Relaxed surfaces of ThP2O7 (Pa-3)

Miller indices refer to the conventional cell with roughly a = 8.9 Å. A slab's termination, or an adsorbate's site, needn't be the most stable one. Unless it was free, the lattice is the bulk crystal's, which may come from another functional.

A (100) slab (56 O, 16 P and 8 Th atoms), relaxed in r2SCAN:
80
Lattice="8.9834 0 0 0 8.9834 0 0 0 33.7812" pbc="T T F"
O 4.131 0.459 8.343
O 0.361 4.951 8.343
P 3.638 1.013 9.598
P 0.853 5.505 9.598
O 2.138 0.787 9.941
O 3.938 2.516 9.873
O 2.354 5.279 9.941
O 0.553 7.008 9.873
Th 0.063 0.126 10.399
Th 4.429 4.618 10.399
O 8.47 2.352 10.542
O 6.681 4.136 10.529
O 5.005 6.843 10.542
O 6.794 8.628 10.529
O 4.359 0.303 10.893
O 0.132 4.795 10.893
P 8.013 3.687 11.12
P 5.462 8.179 11.12
O 7.947 3.618 12.644
O 4.12 4.219 12.585
O 5.528 8.109 12.644
O 0.372 8.711 12.585
P 3.613 3.506 13.842
P 0.878 7.998 13.842
O 4.044 2.051 13.885
O 0.448 6.543 13.885
O 2.116 3.696 14.014
O 2.375 8.187 14.014
Th 8.926 4.353 14.57
Th 4.549 8.845 14.57
O 4.295 4.213 15.092
O 0.196 8.705 15.092
O 6.739 0.425 15.162
O 6.736 4.917 15.162
O 8.57 2.167 15.279
O 4.905 6.659 15.279
P 8.125 0.772 15.678
P 5.35 5.263 15.678
O 3.756 0.542 16.604
O 0.736 5.034 16.604
O 8.248 0.542 17.178
O 5.228 5.034 17.178
P 3.633 0.772 18.103
P 0.859 5.263 18.103
O 4.079 2.167 18.502
O 0.413 6.659 18.502
O 2.248 0.425 18.619
O 2.244 4.917 18.619
O 8.787 4.213 18.689
O 4.688 8.705 18.689
Th 4.434 4.353 19.211
Th 0.058 8.845 19.211
O 6.608 3.696 19.768
O 6.867 8.187 19.768
O 8.535 2.051 19.896
P 8.105 3.506 19.939
O 4.94 6.543 19.896
P 5.37 7.998 19.939
O 3.455 3.618 21.137
O 1.037 8.109 21.137
O 8.611 4.219 21.196
O 4.864 8.711 21.196
P 3.521 3.687 22.661
P 0.97 8.179 22.661
O 8.851 0.303 22.889
O 4.624 4.795 22.889
O 3.978 2.352 23.239
O 0.514 6.843 23.239
O 2.189 4.136 23.252
O 2.302 8.628 23.252
Th 4.555 0.126 23.382
Th 8.92 4.618 23.382
O 6.629 0.787 23.841
O 6.846 5.279 23.841
O 8.43 2.516 23.909
O 5.045 7.008 23.909
P 8.13 1.013 24.183
P 5.345 5.505 24.183
O 8.623 0.459 25.439
O 4.852 4.951 25.439
